Relaxed crystal structures

LaMo2O6 (P21), relaxed in r2SCAN+U:
{"group": "P2_1", "cell": {"a": 5.104, "b": 9.435, "c": 5.221, "beta": 91.21}, "sites": [["La", "2a", 0.0082, 0, 0.2521], ["Mo", "2a", 0.4919, 0.3441, 0.2457], ["Mo", "2a", 0.4941, 0.6677, 0.254], ["O", "2a", 0.2774, 0.32, 0.9374], ["O", "2a", 0.283, 0.0019, 0.8629], ["O", "2a", 0.2833, 0.5149, 0.3884], ["O", "2a", 0.2835, 0.1922, 0.4489], ["O", "2a", 0.295, 0.8241, 0.419], ["O", "2a", 0.3056, 0.6807, 0.9415]]}
